Relaxed crystal structures

Hg3OCl (C2/c), relaxed in r2SCAN:
{"group": "C2/c", "cell": {"a": 19.201, "b": 9.087, "c": 17.066, "beta": 109.99}, "sites": [["Hg", "8f", 0.0098, 0.1215, 0.1787], ["Hg", "8f", 0.0134, 0.3605, 0.0133], ["Hg", "8f", 0.0685, 0.4785, 0.2997], ["Hg", "8f", 0.097, 0.0447, 0.5308], ["Hg", "8f", 0.1621, 0.1462, 0.8377], ["Hg", "8f", 0.1635, 0.1329, 0.3653], ["Hg", "8f", 0.1663, 0.3851, 0.5246], ["Hg", "8f", 0.1719, 0.3802, 0.677], ["Hg", "8f", 0.2299, 0.0326, 0.113], ["O", "8f", 0.0059, 0.1371, 0.0523], ["O", "8f", 0.16, 0.3567, 0.4], ["O", "8f", 0.1713, 0.3705, 0.8018], ["Cl", "8f", 0.0393, 0.1879, 0.6564], ["Cl", "8f", 0.1499, 0.3099, 0.981], ["Cl", "8f", 0.1593, 0.2857, 0.2108]]}

Hg2Nb2O7 (I41md), relaxed in r2SCAN:
{"group": "I4_1md", "cell": {"a": 7.404, "c": 10.558}, "sites": [["Hg", "8b", 0, 0.245, 0], ["Nb", "8b", 0, 0.2559, 0.5049], ["O", "4a", 0, 0, 0.1757], ["O", "4a", 0, 0, 0.5503], ["O", "4a", 0, 0, 0.8699], ["O", "16c", 0.1901, 0.1925, 0.3668]]}

Hg2Nb2O7 (P41212), relaxed in r2SCAN:
{"group": "P4_12_12", "cell": {"a": 7.433, "c": 10.44}, "sites": [["Hg", "8b", 0.0019, 0.2497, 0.3752], ["Nb", "8b", 0.009, 0.2504, 0.8741], ["O", "4a", 0.7483, 0.7483, 0], ["O", "8b", 0.2536, 0.2469, 0.1917], ["O", "4a", 0.4342, 0.4342, 0], ["O", "4a", 0.0566, 0.0566, 0], ["O", "8b", 0.4331, 0.0547, -0.0072]]}

Hg2Ta2O7 (C2/c), relaxed in r2SCAN:
{"group": "I2/a", "cell": {"a": 10.483, "b": 7.385, "c": 7.423, "beta": 88.48}, "sites": [["Hg", "4a", 0, 0, 0], ["Hg", "4c", 0.25, 0.75, 0.25], ["Ta", "4d", 0.25, 0.25, 0.25], ["Ta", "4b", 0, 0.5, 0], ["O", "4e", 0.25, 0.1551, 0], ["O", "8f", 0.4066, 0.7448, 0.0463], ["O", "8f", 0.3978, 0.4024, 0.1951], ["O", "8f", 0.3671, 0.4446, 0.8247]]}
